Relaxed structures from a DFT study of these cases:
- HfI4 adsorbed on a full inhibitor layer of aniline (bound by aniline + OH* → C6H6N* + H2O; 4.2 per nm²) on amorphous HfO2 with 6.7 OH per nm²
- the reaction [C6H6N]* + HfI4 → I* + [C6H6N]HfI3 at a full inhibitor layer of aniline (bound by aniline + OH* → C6H6N* + H2O; 4.2 per nm²) on amorphous HfO2 with 6.7 OH per nm²
- the reaction O-H* + HfI4 → O-HfI3* + HI at a full inhibitor layer of aniline (bound by aniline + OH* → C6H6N* + H2O; 4.2 per nm²) on amorphous HfO2 with 6.7 OH per nm²
- HfI4 adsorbed on a full inhibitor layer of aniline (bound by aniline + OH* → C6H6N* + H2O; 4.2 per nm²), less one molecule per cell, on amorphous HfO2 with 6.7 OH per nm²
- the reaction [C6H6N]* + HfI4 → I* + [C6H6N]HfI3 at a full inhibitor layer of aniline (bound by aniline + OH* → C6H6N* + H2O; 4.2 per nm²), less one molecule per cell, on amorphous HfO2 with 6.7 OH per nm²
- the reaction O-H* + HfI4 → O-HfI3* + HI at a full inhibitor layer of aniline (bound by aniline + OH* → C6H6N* + H2O; 4.2 per nm²), less one molecule per cell, on amorphous HfO2 with 6.7 OH per nm²

They can include metastable forms and reference structures, such as a clean host or a free molecule. Learned potentials proposed many of the starting structures, and made any amorphous part.

A slab (C30H38Hf29I3N5O58), relaxed in r2SCAN+rVV10 with the first 49 atoms held:
163
Lattice="11.0452 0 0 -0.3012 10.8186 0 0 0 35" pbc="T T F"
H 3.936 6.808 6
O 4.147 7.473 6.655
H 0.503 1.544 7.021
H 2.618 3.776 7.005
O 1.034 0.885 7.479
O 1.971 3.436 7.627
H 6.892 8.544 7.691
O 1.544 9.102 7.869
O 9.528 8.735 8.066
Hf 3.057 7.979 8.209
H 4.377 10.627 8.22
O 2.018 6.307 8.3
O 4.565 9.685 8.311
O 6.901 8.257 8.61
Hf -0.088 9.996 8.559
O 10.165 4.413 8.75
Hf 2.333 1.742 8.914
O 4.261 1.958 8.916
Hf 1.026 4.792 8.981
H 6.879 6.044 8.958
O 9.872 0.572 9.287
O 6.962 5.309 9.578
O 7.571 2.533 9.751
Hf 8.725 8.243 9.782
O 1.72 0.124 9.932
Hf 5.617 9.168 10.042
O 1.548 3.061 10.13
Hf 8.717 4.309 10.109
O 3.958 7.954 10.117
Hf 5.618 2.347 10.356
O 9.403 6.454 10.389
O 10.53 9.066 10.431
O 5.564 0.263 10.567
Hf 8.797 1.012 10.78
O 7.66 9.826 10.836
O 0.983 5.385 10.872
O 5.046 4.194 10.951
O 6.887 7.56 10.973
O 9.74 2.813 11.216
Hf 6.206 5.764 11.69
O 1.466 8.172 11.661
Hf 0.733 10.249 11.7
Hf -0.152 6.857 11.828
Hf 0.517 3.438 11.92
O 7.726 4.499 11.956
O 4.279 2.079 12.061
O 6.846 1.814 12.203
Hf 3.387 7.977 12.179
O 5.192 9.052 12.168
O 9.994 0.173 12.237
O 1.002 1.49 12.336
O 4.159 6.111 12.334
O 2.82 10.157 12.55
Hf 5.154 0.298 12.635
O 10.275 5.035 12.579
Hf 4.009 3.996 12.719
O 9.406 8.091 12.763
Hf 7.361 8.678 12.772
O 2.1 3.866 13.226
O 6.717 6.867 13.5
O 6.674 10.462 13.506
Hf 7.422 3.137 13.629
O 5.692 4.229 13.655
O 0.468 9.917 13.703
O 0.431 6.79 13.914
Hf 10.802 1.089 13.974
O 8.859 1.749 14.153
O -0.035 3.183 14.207
O 3.067 8.106 14.271
O 4.387 0.294 14.51
Hf 10.164 5.119 14.563
O 8.226 4.73 14.724
Hf 10.162 8.599 14.695
Hf 2.253 10.139 14.744
O 7.915 8.747 14.842
O 1.666 1.209 15.036
H 5.6 4.987 15.047
Hf 7.94 0.174 15.125
O 6.61 1.922 15.194
Hf 1.87 3.322 15.246
O 3.068 5.169 15.213
O 9.627 10.5 15.267
Hf 1.947 6.87 15.357
O 3.866 2.863 15.525
Hf 7.417 6.691 15.451
O 9.451 6.852 15.499
O 0.918 8.626 15.81
O 0.568 5.048 16.028
O 5.719 5.406 15.954
Hf 4.983 1.289 16.167
H 4.104 9.596 16.596
O 6.248 10.639 16.609
N 3.355 10.276 16.744
H 6.211 9.697 16.884
Hf 4.1 4.56 17.031
H 8.972 9.073 17.076
N 6.626 7.757 17.173
I 10.37 1.939 17.319
O 2.19 3.779 17.44
N 2.807 6.727 17.404
H 3.693 7.217 17.537
H 0.1 6.932 17.636
H 5.849 7.234 17.573
H 1.295 0.02 17.804
H 7.289 2.37 17.915
N 4.621 2.472 17.996
I 8.649 5.12 18.045
Hf 0.415 4.406 18.053
C 8.533 9.014 18.061
C 3.023 10.251 18.123
C 7.326 8.329 18.246
H 3.666 2.293 18.313
H 6.124 5.409 18.448
C 1.75 10.625 18.549
C 0.646 6.836 18.577
C 2.065 6.915 18.582
N 5.154 5.268 18.728
H 5.001 9.693 18.777
C 6.873 2.196 18.904
H 10.129 10.121 18.923
C 5.497 2.243 19.097
C 9.191 9.62 19.118
C 3.993 9.953 19.083
C 6.831 8.26 19.558
H 9.884 7.061 19.713
H 5.916 7.711 19.745
H 8.795 1.95 19.818
C -0.082 7.073 19.76
C 2.687 7.176 19.803
H 3.764 7.235 19.832
C 1.473 10.743 19.905
C 7.724 1.97 19.979
C 5.117 5.129 20.113
H 0.793 0.261 20.222
H 3.062 4.517 20.159
C 4.989 2.045 20.38
C 8.68 9.559 20.407
C 3.698 10.035 20.435
H 3.917 2.067 20.531
H 7.179 5.645 20.468
C 7.495 8.862 20.616
I 0.421 3.605 20.709
C 3.934 4.751 20.758
C 6.236 5.376 20.926
C 0.564 7.321 20.95
C 2.441 10.445 20.856
C 1.955 7.367 20.959
H 4.475 9.806 21.156
H 9.196 10.039 21.23
C 7.214 1.786 21.255
C 5.838 1.822 21.45
H 7.078 8.78 21.614
H -0.004 7.486 21.856
H 2.487 7.551 21.884
H 2.217 10.54 21.912
H 7.885 1.626 22.091
C 3.849 4.662 22.136
C 6.156 5.269 22.306
H 5.42 1.689 22.441
H 2.906 4.37 22.586
C 4.961 4.923 22.929
H 7.044 5.456 22.899
H 4.901 4.847 24.008

A slab (C30H39Hf28N5O58), relaxed in r2SCAN+rVV10 with the first 49 atoms held:
160
Lattice="11.0452 0 0 -0.3012 10.8186 0 0 0 32.5" pbc="T T F"
H 3.936 6.808 6
O 4.147 7.473 6.655
H 0.503 1.544 7.021
H 2.618 3.776 7.005
O 1.034 0.885 7.479
O 1.971 3.436 7.627
H 6.892 8.544 7.691
O 1.544 9.102 7.869
O 9.528 8.735 8.066
Hf 3.057 7.979 8.209
H 4.377 10.627 8.22
O 2.018 6.307 8.3
O 4.565 9.685 8.312
O 6.901 8.257 8.61
Hf -0.088 9.996 8.559
O 10.165 4.413 8.75
Hf 2.333 1.742 8.914
O 4.261 1.958 8.916
Hf 1.026 4.792 8.981
H 6.879 6.044 8.958
O 9.872 0.572 9.287
O 6.962 5.309 9.578
O 7.571 2.533 9.751
Hf 8.725 8.243 9.782
O 1.72 0.124 9.932
Hf 5.617 9.168 10.042
O 1.548 3.061 10.13
Hf 8.717 4.309 10.109
O 3.958 7.954 10.117
Hf 5.618 2.347 10.356
O 9.403 6.454 10.389
O 10.53 9.066 10.431
O 5.564 0.263 10.567
Hf 8.797 1.012 10.78
O 7.66 9.826 10.836
O 0.983 5.385 10.872
O 5.046 4.194 10.951
O 6.887 7.56 10.973
O 9.74 2.813 11.216
Hf 6.206 5.764 11.69
O 1.466 8.172 11.661
Hf 0.733 10.249 11.7
Hf -0.152 6.857 11.828
Hf 0.517 3.438 11.92
O 7.726 4.499 11.956
O 4.279 2.079 12.061
O 6.846 1.814 12.203
Hf 3.387 7.977 12.179
O 5.192 9.052 12.168
O 9.963 0.187 12.263
O 1.003 1.493 12.349
O 4.178 6.126 12.35
Hf 5.152 0.293 12.647
O 10.276 5.036 12.581
O 2.79 10.182 12.554
Hf 4.045 3.955 12.814
O 9.399 8.109 12.788
Hf 7.378 8.698 12.754
O 2.074 4.037 13.155
O 6.746 6.893 13.474
O 6.695 10.462 13.51
Hf 7.474 3.154 13.57
O 5.805 4.341 13.61
O 0.434 9.918 13.724
O 0.368 6.871 13.909
Hf 10.775 1.071 13.985
O -0.054 3.152 14.188
O 8.849 1.754 14.298
O 2.996 8.099 14.265
O 4.452 0.032 14.566
Hf 10.228 5.145 14.561
Hf 10.143 8.616 14.748
O 3.871 2.825 14.812
O 8.283 4.699 14.825
Hf 2.222 10.071 14.779
O 7.937 8.757 14.867
O 6.49 1.906 14.951
H 5.683 4.977 15.003
O 1.576 1.233 15.081
Hf 1.873 3.343 15.1
Hf 7.9 0.155 15.172
O 3.225 5.256 15.214
Hf 7.47 6.664 15.37
Hf 1.883 6.801 15.38
O 9.618 10.543 15.38
O 9.481 6.825 15.597
O 0.752 5.018 15.785
O 0.942 8.635 15.842
Hf 4.852 1.487 15.913
O 5.806 5.4 15.923
H 7.519 3.456 16.648
O 6.524 0.152 16.718
N 3.103 10.679 16.863
Hf 4.153 4.846 17.015
H 3.866 10.039 17.099
H 0.821 0.495 17.217
O 2.539 3.456 17.152
N 6.864 7.49 17.213
N 2.732 6.67 17.436
H 5.905 7.274 17.46
H 3.48 7.362 17.525
H 9.428 8.175 17.545
H 6.306 10.426 17.521
N 5.12 2.862 17.697
C 7.544 3.272 17.712
H 2.211 2.855 17.836
H 9.643 3.67 17.863
H 0.459 5.389 18.009
C 2.788 0.284 18.061
C 1.437 0.655 18.092
C 7.364 8.391 18.124
C 8.731 8.715 18.175
H 4.432 2.562 18.391
C 6.365 2.948 18.388
C 8.74 3.402 18.407
C 1.882 6.902 18.552
N 5.094 5.634 18.727
H 6.087 5.836 18.658
C 0.715 6.152 18.733
H 5.469 8.721 19.101
C 6.516 9.016 19.068
C 9.214 9.628 19.098
H 10.279 9.817 19.125
H 4.585 0.144 19.242
C 3.537 0.436 19.241
C 0.883 1.217 19.24
H 10.881 1.495 19.231
H 3.103 8.474 19.357
C 2.197 7.889 19.486
H 2.836 4.519 19.615
C 6.42 2.745 19.77
C 8.788 3.211 19.784
C -0.1 6.389 19.832
H 10.034 5.812 19.947
C 7.013 9.935 19.986
C 8.364 10.262 19.999
C 4.721 5.493 20.051
H 5.506 2.531 20.314
H 9.719 3.331 20.325
C 2.973 0.977 20.388
C 1.643 1.39 20.391
C 3.51 4.867 20.395
C 7.618 2.88 20.458
C 1.384 8.115 20.585
H 9.051 0.163 20.71
H 6.337 10.392 20.701
C 0.228 7.363 20.767
H 6.49 6.413 20.856
C 5.546 5.934 21.1
H 3.578 1.091 21.281
H 1.206 1.825 21.281
H 1.656 8.885 21.298
H 7.629 2.742 21.533
H 10.628 7.547 21.617
C 3.134 4.711 21.72
H 2.183 4.242 21.947
C 5.17 5.761 22.422
C 3.96 5.153 22.748
H 5.829 6.109 23.209
H 3.667 5.028 23.783

A slab (C30H39Hf29I4N5O58), relaxed in r2SCAN+rVV10 with the first 49 atoms held:
165
Lattice="11.0452 0 0 -0.3012 10.8186 0 0 0 35" pbc="T T F"
H 3.936 6.808 6
O 4.147 7.473 6.655
H 0.503 1.544 7.021
H 2.618 3.776 7.005
O 1.034 0.885 7.479
O 1.971 3.436 7.627
H 6.892 8.544 7.691
O 1.544 9.102 7.869
O 9.528 8.735 8.066
Hf 3.057 7.979 8.209
H 4.377 10.627 8.22
O 2.018 6.307 8.3
O 4.565 9.685 8.311
O 6.901 8.257 8.61
Hf -0.088 9.996 8.559
O 10.165 4.413 8.75
Hf 2.333 1.742 8.914
O 4.261 1.958 8.916
Hf 1.026 4.792 8.981
H 6.879 6.044 8.958
O 9.872 0.572 9.287
O 6.962 5.309 9.578
O 7.571 2.533 9.751
Hf 8.725 8.243 9.782
O 1.72 0.124 9.932
Hf 5.617 9.168 10.042
O 1.548 3.061 10.13
Hf 8.717 4.309 10.109
O 3.958 7.954 10.117
Hf 5.618 2.347 10.356
O 9.403 6.454 10.389
O 10.53 9.066 10.431
O 5.564 0.263 10.567
Hf 8.797 1.012 10.78
O 7.66 9.826 10.836
O 0.983 5.385 10.872
O 5.046 4.194 10.951
O 6.887 7.56 10.973
O 9.74 2.813 11.216
Hf 6.206 5.764 11.69
O 1.466 8.172 11.661
Hf 0.733 10.249 11.7
Hf -0.152 6.857 11.828
Hf 0.517 3.438 11.92
O 7.726 4.499 11.956
O 4.279 2.079 12.061
O 6.846 1.814 12.203
Hf 3.387 7.977 12.179
O 5.192 9.052 12.168
O 9.97 0.187 12.26
O 1.007 1.497 12.361
O 4.171 6.126 12.353
Hf 5.167 0.301 12.647
O 10.29 5.037 12.603
O 2.783 10.173 12.556
Hf 7.385 8.7 12.747
Hf 4.038 3.946 12.799
O 9.41 8.108 12.792
O 2.068 4.048 13.163
O 6.747 6.904 13.462
O 6.711 10.465 13.5
Hf 7.462 3.165 13.592
O 5.789 4.363 13.614
O 0.435 9.92 13.73
O 0.385 6.86 13.921
Hf 10.768 1.073 13.993
O -0.042 3.151 14.204
O 8.846 1.769 14.274
O 3.009 8.088 14.272
O 4.43 0.091 14.537
Hf 10.24 5.133 14.589
O 3.875 2.812 14.724
Hf 10.149 8.622 14.75
O 8.273 4.746 14.763
Hf 2.226 10.1 14.773
H 5.651 5.081 14.909
O 7.946 8.753 14.859
O 6.493 1.891 14.977
O 1.571 1.224 15.102
Hf 1.884 3.333 15.094
Hf 7.883 0.175 15.167
O 3.209 5.192 15.262
Hf 7.489 6.707 15.359
Hf 1.892 6.83 15.385
O 9.606 10.544 15.376
O 9.504 6.834 15.611
O 0.788 5.003 15.821
O 5.746 5.54 15.835
Hf 4.808 1.54 15.921
O 0.954 8.627 15.852
O 6.071 10.744 16.559
N 3.136 10.701 16.83
Hf 4.206 4.889 16.966
H 3.934 10.077 16.967
O 2.829 3.259 17.098
N 6.877 7.514 17.225
H 6.17 10.11 17.286
N 2.978 6.801 17.368
H 3.655 7.569 17.354
H 0.904 0.509 17.486
N 5.532 3.056 17.522
H 5.944 7.254 17.525
H 7.179 5.238 17.641
H 9.481 8.101 17.576
C 7.685 4.289 17.733
C 6.953 3.106 17.788
H 9.592 5.25 17.804
H 2.477 2.782 17.865
C 9.071 4.299 17.854
C 9.77 3.117 18.045
H 0.784 5.432 18
C 2.948 0.247 18.104
C 7.66 1.947 18.137
H 10.853 3.12 18.118
C 9.046 1.941 18.223
C 7.426 8.334 18.194
C 1.605 0.588 18.311
C 8.805 8.598 18.262
H 7.123 1.041 18.37
H 5.092 2.705 18.381
H 9.541 1.008 18.459
C 2.155 7.001 18.52
C 1.031 6.199 18.725
H 4.876 0.068 19.056
C 3.829 0.326 19.197
H 5.548 8.682 19.191
C 6.608 8.923 19.182
H 3.341 8.598 19.32
C 9.33 9.382 19.278
H 10.404 9.524 19.318
C 2.462 7.982 19.46
C 1.174 0.975 19.579
H 0.131 1.221 19.736
I 4.94 5.529 19.724
C 0.23 6.396 19.843
H 10.394 5.784 19.983
C 7.144 9.706 20.197
C 8.511 9.948 20.252
C 3.381 0.682 20.46
C 1.677 8.151 20.592
C 2.047 1.014 20.66
H 0.616 3.397 20.755
C 0.553 7.358 20.79
H 6.488 10.114 20.958
H 8.93 10.551 21.049
H 2.775 3.842 21.101
H 4.079 0.698 21.289
H 1.952 8.905 21.32
H 9.326 3.679 21.47
H 1.691 1.296 21.643
C 0.397 3.855 21.713
H -0.065 7.482 21.671
I 6.493 2.516 21.781
C 10.127 4.024 22.114
N 2.775 4.143 22.075
C 1.456 4.303 22.51
Hf 4.657 4.306 22.756
C 9.835 4.65 23.32
I 5.422 6.831 23.398
H 8.807 4.788 23.632
C 1.158 4.938 23.721
C 10.883 5.106 24.115
H 1.961 5.316 24.343
H 10.672 5.606 25.052
I 4.294 3.253 25.201

A slab (C24H33Hf28IN4O58), relaxed in r2SCAN+rVV10 with the first 49 atoms held:
148
Lattice="11.0452 0 0 -0.3012 10.8186 0 0 0 35" pbc="T T F"
H 3.936 6.808 6
O 4.147 7.473 6.655
H 0.503 1.544 7.021
H 2.618 3.776 7.005
O 1.034 0.885 7.479
O 1.971 3.436 7.627
H 6.892 8.544 7.691
O 1.544 9.102 7.869
O 9.528 8.735 8.066
Hf 3.057 7.979 8.209
H 4.377 10.627 8.22
O 2.018 6.307 8.3
O 4.565 9.685 8.311
O 6.901 8.257 8.61
Hf -0.088 9.996 8.559
O 10.165 4.413 8.75
Hf 2.333 1.742 8.914
O 4.261 1.958 8.916
Hf 1.026 4.792 8.981
H 6.879 6.044 8.958
O 9.872 0.572 9.287
O 6.962 5.309 9.578
O 7.571 2.533 9.751
Hf 8.725 8.243 9.782
O 1.72 0.124 9.932
Hf 5.617 9.168 10.042
O 1.548 3.061 10.13
Hf 8.717 4.309 10.109
O 3.958 7.954 10.117
Hf 5.618 2.347 10.356
O 9.403 6.454 10.389
O 10.53 9.066 10.431
O 5.564 0.263 10.567
Hf 8.797 1.012 10.78
O 7.66 9.826 10.836
O 0.983 5.385 10.872
O 5.046 4.194 10.951
O 6.887 7.56 10.973
O 9.74 2.813 11.216
Hf 6.206 5.764 11.69
O 1.466 8.172 11.661
Hf 0.733 10.249 11.7
Hf -0.152 6.857 11.828
Hf 0.517 3.438 11.92
O 7.726 4.499 11.956
O 4.279 2.079 12.061
O 6.846 1.814 12.203
Hf 3.387 7.977 12.179
O 5.192 9.052 12.168
O 9.972 0.189 12.261
O 1.009 1.499 12.363
O 4.173 6.128 12.353
Hf 5.165 0.301 12.646
O 10.291 5.037 12.608
O 2.78 10.171 12.552
Hf 7.385 8.698 12.746
Hf 4.039 3.946 12.8
O 9.41 8.11 12.796
O 2.07 4.052 13.163
O 6.753 6.903 13.468
O 6.715 10.465 13.49
Hf 7.459 3.168 13.592
O 5.789 4.367 13.618
O 0.436 9.919 13.729
O 0.386 6.856 13.922
Hf 10.771 1.077 13.993
O -0.035 3.153 14.211
O 8.849 1.778 14.267
O 3.011 8.088 14.27
O 4.421 0.089 14.532
Hf 10.241 5.132 14.595
O 3.877 2.804 14.708
Hf 10.151 8.622 14.749
O 8.273 4.751 14.765
Hf 2.222 10.094 14.769
H 5.659 5.093 14.919
O 7.939 8.755 14.87
O 6.491 1.883 14.981
O 1.576 1.223 15.104
Hf 1.893 3.337 15.092
Hf 7.884 0.184 15.154
O 3.217 5.19 15.263
Hf 7.489 6.717 15.369
Hf 1.901 6.819 15.38
O 9.607 10.546 15.37
O 9.505 6.836 15.614
O 0.794 5.004 15.834
O 5.759 5.554 15.842
O 0.95 8.621 15.85
Hf 4.796 1.534 15.92
O 6.055 10.706 16.528
N 3.125 10.676 16.831
Hf 4.228 4.887 16.978
H 6.054 9.864 17.004
H 3.921 10.057 16.984
O 2.888 3.225 17.075
N 6.869 7.544 17.25
H 3.673 7.578 17.313
N 2.995 6.814 17.353
H 0.92 0.507 17.526
N 5.591 3.053 17.472
H 9.468 8.211 17.482
H 5.989 7.199 17.624
C 7.012 3.13 17.727
C 7.699 4.342 17.764
H 7.155 5.274 17.758
H 2.511 2.844 17.883
C 9.83 3.225 17.926
C 9.086 4.394 17.855
H 9.577 5.361 17.869
C 7.767 1.972 17.963
C 9.155 2.012 18.025
H 10.913 3.263 17.97
C 2.984 0.326 18.084
H 7.267 1.027 18.109
H 0.941 5.324 18.139
H 9.694 1.083 18.171
C 7.445 8.359 18.216
C 8.813 8.681 18.206
C 1.65 0.691 18.306
H 5.155 2.747 18.348
C 2.187 7.034 18.502
C 1.14 6.16 18.8
H 4.946 0.225 18.976
C 3.913 0.533 19.121
H 3.255 8.777 19.147
C 9.364 9.496 19.184
H 10.431 9.689 19.158
H 5.618 8.609 19.333
C 6.666 8.89 19.266
C 2.43 8.106 19.357
C 1.281 1.279 19.514
H 0.245 1.552 19.678
I 4.771 5.318 19.772
C 0.362 6.362 19.933
H 10.597 5.675 20.15
C 7.225 9.707 20.237
C 8.579 10.026 20.202
C 3.534 1.123 20.319
C 2.215 1.514 20.518
C 1.649 8.309 20.484
C 0.609 7.435 20.78
H 6.597 10.085 21.036
H 9.017 10.66 20.964
H 4.276 1.289 21.091
H 1.861 9.153 21.13
H 1.917 1.991 21.443
H -0.008 7.593 21.656

A molecule (C6H6HfI3N), relaxed in r2SCAN+rVV10:
17
C6H6HfI3N
N 1.461 -0.379 -0.355
C 0.202 0.223 -0.24
C -0.765 -0.318 0.614
C -2.01 0.279 0.724
C -2.317 1.42 -0.009
C -1.358 1.961 -0.857
C -0.109 1.37 -0.975
H 2.058 0.145 -0.992
H -0.539 -1.205 1.196
H -2.747 -0.153 1.39
H -3.291 1.883 0.081
H -1.581 2.851 -1.434
H 0.635 1.796 -1.64
Hf 2.344 -1.998 0.401
I 0.856 -4.115 -0.302
I 4.8 -2.031 -0.672
I 2.36 -1.728 3.07

A slab (C24H34Hf29I4N4O59), relaxed in r2SCAN+rVV10 with the first 49 atoms held:
154
Lattice="11.0452 0 0 -0.3012 10.8186 0 0 0 32.5" pbc="T T F"
H 3.936 6.808 6
O 4.147 7.473 6.655
H 0.503 1.544 7.021
H 2.618 3.776 7.005
O 1.034 0.885 7.479
O 1.971 3.436 7.627
H 6.892 8.544 7.691
O 1.544 9.102 7.869
O 9.528 8.735 8.066
Hf 3.057 7.979 8.209
H 4.377 10.627 8.22
O 2.018 6.307 8.3
O 4.565 9.685 8.312
O 6.901 8.257 8.61
Hf -0.088 9.996 8.559
O 10.165 4.413 8.75
Hf 2.333 1.742 8.914
O 4.261 1.958 8.916
Hf 1.026 4.792 8.981
H 6.879 6.044 8.958
O 9.872 0.572 9.287
O 6.962 5.309 9.578
O 7.571 2.533 9.751
Hf 8.725 8.243 9.782
O 1.72 0.124 9.932
Hf 5.617 9.168 10.042
O 1.548 3.061 10.13
Hf 8.717 4.309 10.109
O 3.958 7.954 10.117
Hf 5.618 2.347 10.356
O 9.403 6.454 10.389
O 10.53 9.066 10.431
O 5.564 0.263 10.567
Hf 8.797 1.012 10.78
O 7.66 9.826 10.836
O 0.983 5.385 10.872
O 5.046 4.194 10.951
O 6.887 7.56 10.973
O 9.74 2.813 11.216
Hf 6.206 5.764 11.69
O 1.466 8.172 11.661
Hf 0.733 10.249 11.7
Hf -0.152 6.857 11.828
Hf 0.517 3.438 11.92
O 7.726 4.499 11.956
O 4.279 2.079 12.061
O 6.846 1.814 12.203
Hf 3.387 7.977 12.179
O 5.192 9.052 12.168
O 9.964 0.187 12.265
O 0.998 1.494 12.352
O 4.177 6.125 12.353
Hf 5.156 0.296 12.645
O 10.283 5.035 12.591
O 2.788 10.193 12.55
Hf 4.042 3.954 12.817
O 9.398 8.108 12.8
Hf 7.374 8.689 12.761
O 2.068 4.025 13.151
O 6.748 6.886 13.477
O 6.701 10.458 13.51
Hf 7.482 3.154 13.568
O 5.807 4.333 13.613
O 0.436 9.91 13.729
O 0.387 6.87 13.904
Hf 10.78 1.071 13.989
O -0.048 3.155 14.217
O 2.984 8.113 14.238
O 8.853 1.755 14.302
O 4.457 0.035 14.56
Hf 10.243 5.146 14.576
O 3.866 2.816 14.808
O 8.294 4.696 14.829
Hf 10.139 8.617 14.753
Hf 2.229 10.091 14.772
O 6.49 1.905 14.946
O 7.925 8.747 14.89
H 5.724 4.941 14.981
O 1.584 1.225 15.075
Hf 1.875 3.361 15.112
Hf 7.897 0.157 15.172
O 3.187 5.219 15.176
Hf 7.479 6.655 15.388
Hf 1.896 6.832 15.366
O 9.616 10.54 15.377
O 9.494 6.824 15.593
O 0.751 5.044 15.83
Hf 4.849 1.493 15.912
O 5.836 5.379 15.905
O 0.946 8.622 15.868
O 6.523 0.16 16.717
H 7.594 3.365 16.66
N 3.116 10.672 16.856
Hf 4.157 4.924 16.965
O 2.594 3.463 17.138
O 3.085 6.779 17.114
H 3.869 10.016 17.078
H 0.859 0.56 17.219
N 6.947 7.373 17.302
H 9.494 8.121 17.483
H 6.313 10.419 17.512
N 5.146 2.916 17.655
C 7.582 3.18 17.725
H 6.058 7.049 17.67
H 2.106 3.191 17.925
H 9.694 3.422 17.93
H 3.126 7.355 17.883
C 2.818 0.286 18.058
C 1.481 0.701 18.094
C 7.454 8.362 18.118
C 8.818 8.7 18.101
H 4.423 2.644 18.323
C 6.368 2.928 18.37
C 8.762 3.222 18.451
N 4.673 5.484 18.928
C 9.331 9.67 18.946
H 10.396 9.866 18.925
C 6.632 9.071 19.021
H 5.438 4.844 19.146
H 5.582 8.802 19.095
H 4.605 0.066 19.243
C 3.574 0.409 19.236
C 0.953 1.295 19.235
H 10.959 1.601 19.229
I 0.117 5.888 19.298
H 2.732 7.326 19.517
C 6.372 2.733 19.757
C 8.759 3.036 19.829
C 8.508 10.359 19.831
C 7.155 10.045 19.864
C 4.658 6.42 19.95
C 3.637 7.374 20.112
H 5.431 2.553 20.268
C 3.034 0.987 20.379
C 1.726 1.461 20.381
H 9.681 3.094 20.396
H 9.217 0.295 20.491
C 7.558 2.79 20.477
H 6.494 10.555 20.556
H 6.515 5.722 20.785
C 5.714 6.45 20.884
C 3.711 8.341 21.11
H 2.916 9.07 21.188
H 3.643 1.068 21.273
H 1.31 1.926 21.267
H 7.538 2.641 21.551
Hf 0.233 6.316 21.928
C 5.762 7.394 21.892
C 4.768 8.364 22.007
I 0.115 8.929 22.433
H 6.597 7.387 22.584
H 4.811 9.111 22.791
I 2.366 5.115 22.977
I 9.124 5.217 23.053
